Relaxed structures: P63/mmc PtSn(10-10) on P4/mmm Sr2Nb5O9(001)

3 cells of PtSn(10-10) on 4 of Sr2Nb5O9(001), with [1-210] along [100]; the film is strained by +1.0% and +0.3% in the plane and −0.5% along its normal. The learned potential PET-MAD placed the film on the substrate, for up to three pairs of terminations. DFT then relaxed up to 6 Å on each side of the interface, with the rest of the substrate held and the rest of the film rigid, and the same atoms of each slab alone.

The interface (20 Nb, 36 O, 24 Pt, 24 Sn and 8 Sr atoms), relaxed in r2SCAN+rVV10:
112
Lattice="4.14 0 0 0 16.5601 0 0 0 38.4" pbc="T T F"
O 2.065 0.003 6.816
O 0.001 2.073 6.819
O 2.065 4.143 6.816
O 0.001 6.213 6.819
O 2.065 8.283 6.816
O 0.001 10.353 6.819
O 2.065 12.423 6.816
O 0.001 14.493 6.819
Nb 2.075 2.077 6.937
Nb 2.075 6.217 6.937
Nb 2.075 10.357 6.937
Nb 2.075 14.497 6.937
Nb 0.001 2.069 8.876
Nb 2.073 4.134 8.877
Nb 0.001 6.209 8.876
Nb 2.073 8.274 8.877
Nb 0.001 10.349 8.876
Nb 2.073 12.414 8.877
Nb 0.001 14.489 8.876
Nb 2.073 16.554 8.877
O 0.001 -0.001 9
O 0.001 4.139 9
O 0.001 8.279 9
O 0.001 12.419 9
Nb 2.072 2.071 10.916
Nb 2.072 6.21 10.916
Nb 2.072 10.351 10.916
Nb 2.072 14.491 10.916
O 2.07 0 11.066
O 0 2.07 11.066
O 2.07 4.14 11.066
O 0 6.21 11.066
O 2.07 8.28 11.066
O 0 10.35 11.066
O 2.07 12.42 11.066
O 0 14.49 11.066
Sr 0.005 8.271 12.797
Sr 0.002 16.556 12.843
Sr 0.007 4.146 12.891
Sr 0.006 12.382 12.894
O 2.073 1.876 13.044
O 2.069 6.324 12.953
O 2.071 10.256 12.959
O 2.073 14.693 13.043
O 2.078 4.116 14.638
O 2.078 12.44 14.649
O 0.004 6.214 14.877
Nb 2.079 6.185 14.912
O 0.005 10.311 14.889
Nb 2.078 10.337 14.925
O 0.005 2.054 14.991
Nb 2.078 2.085 14.982
Nb 2.078 14.448 14.973
O 0.005 14.485 14.986
O 2.079 8.273 15.068
O 2.078 0 15.304
Sr 0.013 8.231 16.642
Sr 0.006 4.319 16.818
O 2.069 5.886 16.758
O 2.072 10.697 16.756
Sr 0.007 12.208 16.824
O 2.074 2.499 16.912
O 2.073 14.112 16.922
Sr 0.011 16.511 16.887
Sn 2.079 2.662 19.11
Sn 2.08 13.89 19.115
Sn 2.082 8.283 19.189
Pt 0.01 1.337 19.994
Pt 0.01 4.128 19.997
Pt 0.01 12.425 19.999
Pt 0.01 15.214 20.006
Pt 0.011 6.878 20.128
Pt 0.011 9.678 20.129
Sn 2.08 5.494 21.109
Sn 2.081 11.059 21.113
Sn 2.08 -0.002 21.156
Sn 0.011 2.742 22.384
Sn 0.011 8.276 22.435
Sn 0.011 13.808 22.389
Pt 2.081 4.138 23.517
Pt 2.081 6.883 23.543
Pt 2.081 9.668 23.545
Pt 2.081 12.414 23.52
Pt 2.081 1.372 23.551
Pt 2.081 15.18 23.552
Sn 0.011 5.515 24.7
Sn 0.011 11.035 24.7
Sn 0.011 16.555 24.7
Sn 2.081 2.755 25.904
Sn 2.081 8.275 25.904
Sn 2.081 13.795 25.904
Pt 0.008 1.376 27.06
Pt 0.01 4.135 27.062
Pt 0.008 6.896 27.06
Pt 0.01 9.655 27.062
Pt 0.008 12.416 27.06
Pt 0.01 15.175 27.062
Sn 2.08 5.517 28.223
Sn 2.08 11.037 28.223
Sn 2.08 16.558 28.223
Sn 0.009 2.756 29.428
Sn 0.009 8.276 29.428
Sn 0.009 13.796 29.428
Pt 2.078 1.398 30.547
Pt 2.078 4.12 30.544
Pt 2.078 6.918 30.547
Pt 2.078 9.64 30.544
Pt 2.078 12.438 30.547
Pt 2.078 15.16 30.544
Sn 0.009 -0.001 31.576
Sn 0.009 5.519 31.576
Sn 0.009 11.039 31.576

The strained slab of P63/mmc PtSn(10-10) alone (24 Pt and 24 Sn atoms), relaxed in r2SCAN+rVV10:
48
Lattice="4.14 0 0 0 16.5601 0 0 0 25.6" pbc="T T F"
Sn 2.084 2.75 6.539
Sn 2.084 8.27 6.539
Sn 2.084 13.79 6.539
Pt 0.014 1.369 7.611
Pt 0.014 4.131 7.61
Pt 0.014 6.889 7.61
Pt 0.014 9.651 7.611
Pt 0.014 12.409 7.611
Pt 0.014 15.171 7.611
Sn 2.084 5.51 8.631
Sn 2.084 11.03 8.631
Sn 2.084 16.55 8.631
Sn 0.014 2.75 9.906
Sn 0.014 8.27 9.906
Sn 0.014 13.79 9.906
Pt 2.083 1.364 11.031
Pt 2.084 4.136 11.031
Pt 2.083 6.884 11.031
Pt 2.084 9.656 11.031
Pt 2.083 12.404 11.031
Pt 2.084 15.176 11.031
Sn 0.014 5.51 12.198
Sn 0.014 11.03 12.198
Sn 0.014 16.55 12.198
Sn 2.084 2.75 13.402
Sn 2.084 8.27 13.402
Sn 2.084 13.79 13.402
Pt 0.011 1.37 14.558
Pt 0.013 4.129 14.56
Pt 0.011 6.891 14.558
Pt 0.013 9.649 14.56
Pt 0.011 12.411 14.558
Pt 0.013 15.169 14.56
Sn 2.083 5.512 15.721
Sn 2.083 11.032 15.721
Sn 2.083 16.552 15.721
Sn 0.011 2.751 16.926
Sn 0.011 8.271 16.926
Sn 0.011 13.791 16.926
Pt 2.08 1.393 18.045
Pt 2.08 4.115 18.042
Pt 2.08 6.913 18.045
Pt 2.08 9.635 18.042
Pt 2.08 12.433 18.045
Pt 2.08 15.155 18.042
Sn 0.012 5.514 19.074
Sn 0.012 11.034 19.074
Sn 0.012 16.554 19.074

The interface (20 Nb, 36 O, 24 Pt, 24 Sn and 8 Sr atoms), relaxed in r2SCAN+rVV10:
112
Lattice="4.14 0 0 0 16.5601 0 0 0 38.4" pbc="T T F"
O 2.045 2.054 6.835
O 2.045 6.194 6.835
O 2.045 10.334 6.835
O 2.045 14.474 6.835
Sr 0.017 0.004 7.172
Sr 0.017 4.144 7.172
Sr 0.017 8.284 7.172
Sr 0.017 12.424 7.172
Nb 2.071 2.069 8.785
O 4.137 2.071 8.782
O 2.075 4.136 8.782
Nb 2.071 6.209 8.785
O 4.137 6.211 8.782
O 2.075 8.276 8.782
Nb 2.071 10.349 8.785
O 4.137 10.351 8.782
O 2.075 12.416 8.782
Nb 2.071 14.489 8.785
O 4.137 14.491 8.782
O 2.075 16.556 8.782
O 2.061 2.063 10.739
O 2.061 6.204 10.739
O 2.061 10.344 10.739
O 2.061 14.484 10.739
Sr 0.005 0.003 10.967
Sr 0.005 4.143 10.967
Sr 0.005 8.284 10.967
Sr 0.005 12.424 10.967
O 2.07 16.558 12.646
O 4.138 2.081 12.666
O 2.07 4.144 12.665
O 4.138 6.216 12.696
O 2.07 8.277 12.677
O 4.138 10.338 12.688
O 2.07 12.412 12.659
O 4.138 14.478 12.666
Nb 2.068 2.076 12.835
Nb 2.068 10.343 12.848
Nb 2.068 14.48 12.833
Nb 2.068 6.211 12.851
Nb 2.069 -0.001 14.809
Nb 0 2.07 14.822
O 4.139 4.14 14.788
Nb 2.069 4.158 14.842
O 4.139 8.277 14.819
Nb 2.069 12.4 14.834
O 4.139 12.416 14.781
Nb 0 14.486 14.82
O 4.139 16.558 14.759
Nb 0 6.209 14.883
Nb 2.069 8.275 14.865
Nb 0 10.346 14.87
O 2.069 16.555 16.85
Nb 2.069 2.019 16.872
O 4.139 2.101 16.897
O 2.07 4.118 16.878
O 4.14 6.201 16.946
O 2.069 8.282 16.89
O 4.14 10.35 16.933
O 2.07 12.434 16.871
Nb 2.069 14.527 16.867
O 4.139 14.46 16.895
Nb 2.069 6.171 16.981
Nb 2.069 10.39 16.964
Sn 0.002 8.36 19.044
Sn 0.002 2.874 19.17
Sn 0.002 13.858 19.194
Pt 2.072 1.458 19.922
Pt 2.072 6.949 19.89
Pt 2.072 9.775 19.879
Pt 2.072 15.274 19.94
Pt 2.072 4.266 20.029
Pt 2.072 12.464 20.034
Sn 0.002 0.089 21.051
Sn 0.002 5.639 21.107
Sn 0.002 11.084 21.102
Sn 2.072 2.845 22.34
Sn 2.072 8.363 22.286
Sn 2.072 13.884 22.346
Pt 0.003 1.457 23.466
Pt 0.003 4.229 23.488
Pt 0.003 6.986 23.48
Pt 0.003 9.741 23.477
Pt 0.003 12.496 23.487
Pt 0.003 15.271 23.466
Sn 2.073 0.083 24.641
Sn 2.073 5.603 24.641
Sn 2.073 11.123 24.641
Sn 0.003 2.843 25.845
Sn 0.003 8.363 25.845
Sn 0.003 13.883 25.845
Pt 2.07 1.464 27.001
Pt 2.072 4.223 27.003
Pt 2.07 6.984 27.001
Pt 2.072 9.742 27.003
Pt 2.07 12.504 27.001
Pt 2.072 15.262 27.003
Sn 0.002 0.085 28.164
Sn 0.002 5.605 28.164
Sn 0.002 11.125 28.164
Sn 2.071 2.844 29.369
Sn 2.071 8.364 29.369
Sn 2.071 13.884 29.369
Pt 4.14 1.486 30.488
Pt 4.139 4.208 30.485
Pt 4.14 7.006 30.488
Pt 4.139 9.728 30.485
Pt 4.14 12.526 30.488
Pt 4.139 15.248 30.485
Sn 2.071 0.087 31.517
Sn 2.071 5.607 31.517
Sn 2.071 11.127 31.517
